Relaxed structures: Fm-3m Cu(110) on Fm-3m Cs2GeF6(110)

6 cells of Cu(110) on 1 of Cs2GeF6(110), with [1-1-1] along [1-10]; the film is strained by +1.1% and +1.1% in the plane and −0.6% along its normal. The learned potential PET-MAD placed the film on the substrate, for up to three pairs of terminations. DFT then relaxed up to 6 Å on each side of the interface, with the rest of the substrate held and the rest of the film rigid, and the same atoms of each slab alone.

The interface (Cs12Cu60F36Ge6), relaxed in r2SCAN+rVV10:
114
Lattice="6.248 0 0 0 8.8361 0 0 0 44.8" pbc="T T F"
F 1.801 4.42 6.816
F 4.445 4.424 6.817
Cs 0.003 2.293 8.04
Ge 3.123 4.421 8.022
F 3.124 2.612 8.069
F 3.121 6.228 8.073
Cs 0.002 6.547 8.05
F 1.851 4.418 9.337
F 4.396 4.419 9.339
F 1.265 0 9.876
F 4.981 0.001 9.874
Ge 0.001 0.002 11.167
F 6.247 1.806 11.159
Cs 3.125 2.222 11.166
Cs 3.126 6.615 11.169
F 6.247 7.032 11.154
F 1.282 0 12.444
F 4.966 0 12.444
F 1.842 4.418 13.004
F 4.406 4.418 13.004
Cs 0 2.209 14.286
F 3.124 2.605 14.286
Ge 3.124 4.418 14.286
F 3.124 6.231 14.286
Cs 0 6.627 14.286
F 1.842 4.418 15.568
F 4.406 4.418 15.568
F 1.282 0 16.128
F 4.966 0 16.128
Ge 0 0 17.41
F 0 1.813 17.41
Cs 3.124 2.209 17.41
Cs 3.124 6.627 17.41
F 0 7.023 17.41
F 1.282 0 18.692
F 4.966 0 18.692
F 1.842 4.418 19.253
F 4.406 4.418 19.253
Cs 6.246 2.209 20.521
F 3.124 2.615 20.532
Ge 3.124 4.419 20.529
F 3.125 6.222 20.532
Cs 0.006 6.627 20.53
F 1.851 4.418 21.813
F 4.398 4.419 21.813
F 4.966 8.79 22.335
F 1.301 0.03 22.363
Ge 6.243 0.011 23.619
F 6.174 1.804 23.572
F 0.06 7.055 23.629
Cs 3.117 2.215 23.672
Cs 3.131 6.61 23.688
F 1.263 0.111 24.909
F 4.917 8.798 24.867
Cu 0.954 0.936 26.973
Cu 5.076 3.895 27.013
Cu 0.897 5.362 27.014
Cu 5.041 8.309 26.98
Cu 3.023 2.432 27.076
Cu 2.954 6.831 27.087
Cu 5.101 1.68 28.136
Cu 0.912 3.148 28.113
Cu 2.988 4.63 28.125
Cu 5.066 6.103 28.123
Cu 2.995 0.214 28.172
Cu 0.883 7.573 28.157
Cu 0.911 0.947 29.409
Cu 5.074 3.895 29.44
Cu 0.907 5.358 29.44
Cu 5.07 8.31 29.41
Cu 2.997 2.421 29.469
Cu 2.986 6.838 29.474
Cu 2.99 0.212 30.683
Cu 5.077 1.682 30.669
Cu 0.907 3.155 30.661
Cu 2.992 4.629 30.664
Cu 5.076 6.101 30.665
Cu 0.903 7.576 30.675
Cu 0.907 0.95 31.901
Cu 2.991 2.423 31.922
Cu 5.075 3.892 31.915
Cu 0.908 5.365 31.914
Cu 2.991 6.835 31.922
Cu 5.073 8.31 31.901
Cu 2.991 0.211 33.162
Cu 5.074 1.684 33.162
Cu 0.909 3.157 33.162
Cu 2.991 4.629 33.162
Cu 5.074 6.102 33.162
Cu 0.909 7.575 33.162
Cu 0.909 0.949 34.39
Cu 2.992 2.421 34.39
Cu 5.075 3.894 34.39
Cu 0.909 5.367 34.39
Cu 2.992 6.839 34.39
Cu 5.075 8.312 34.39
Cu 2.996 0.215 35.614
Cu 5.078 1.688 35.614
Cu 0.913 3.16 35.614
Cu 2.996 4.633 35.614
Cu 5.078 6.106 35.614
Cu 0.913 7.578 35.614
Cu 0.911 0.949 36.91
Cu 2.994 2.422 36.91
Cu 5.076 3.895 36.91
Cu 0.911 5.367 36.91
Cu 2.994 6.84 36.91
Cu 5.076 8.313 36.91
Cu 2.993 0.212 38.025
Cu 5.075 1.685 38.025
Cu 0.91 3.158 38.025
Cu 2.993 4.631 38.025
Cu 5.075 6.103 38.025
Cu 0.91 7.576 38.025

The strained slab of Fm-3m Cu(110) alone (Cu60), relaxed in r2SCAN+rVV10:
60
Lattice="6.248 0 0 0 8.8361 0 0 0 24" pbc="T T F"
Cu 0.912 0.95 6.489
Cu 2.995 2.422 6.489
Cu 5.076 3.897 6.489
Cu 0.909 5.369 6.489
Cu 2.991 6.843 6.489
Cu 5.075 8.316 6.489
Cu 2.993 0.215 7.601
Cu 5.077 1.688 7.6
Cu 0.911 3.16 7.598
Cu 2.992 4.633 7.598
Cu 5.074 6.106 7.599
Cu 0.909 7.578 7.6
Cu 0.91 0.951 8.905
Cu 2.993 2.424 8.905
Cu 5.075 3.896 8.905
Cu 0.91 5.369 8.905
Cu 2.992 6.841 8.905
Cu 5.075 8.314 8.906
Cu 2.992 0.214 10.13
Cu 5.074 1.687 10.13
Cu 0.909 3.159 10.129
Cu 2.992 4.632 10.13
Cu 5.075 6.105 10.13
Cu 0.909 7.577 10.13
Cu 0.908 0.95 11.373
Cu 2.991 2.423 11.373
Cu 5.074 3.895 11.373
Cu 0.908 5.368 11.373
Cu 2.991 6.84 11.373
Cu 5.074 8.313 11.373
Cu 2.99 0.213 12.619
Cu 5.073 1.685 12.619
Cu 0.908 3.158 12.619
Cu 2.99 4.631 12.619
Cu 5.073 6.104 12.619
Cu 0.908 7.576 12.619
Cu 0.909 0.95 13.847
Cu 2.991 2.422 13.847
Cu 5.074 3.895 13.847
Cu 0.909 5.368 13.847
Cu 2.991 6.841 13.847
Cu 5.074 8.313 13.847
Cu 2.995 0.216 15.071
Cu 5.077 1.689 15.071
Cu 0.912 3.162 15.071
Cu 2.995 4.634 15.071
Cu 5.077 6.107 15.071
Cu 0.912 7.58 15.071
Cu 0.91 0.951 16.366
Cu 2.993 2.423 16.366
Cu 5.076 3.896 16.366
Cu 0.91 5.369 16.366
Cu 2.993 6.841 16.366
Cu 5.076 8.314 16.366
Cu 2.992 0.214 17.481
Cu 5.074 1.687 17.481
Cu 0.909 3.159 17.481
Cu 2.992 4.632 17.481
Cu 5.074 6.104 17.481
Cu 0.909 7.577 17.481
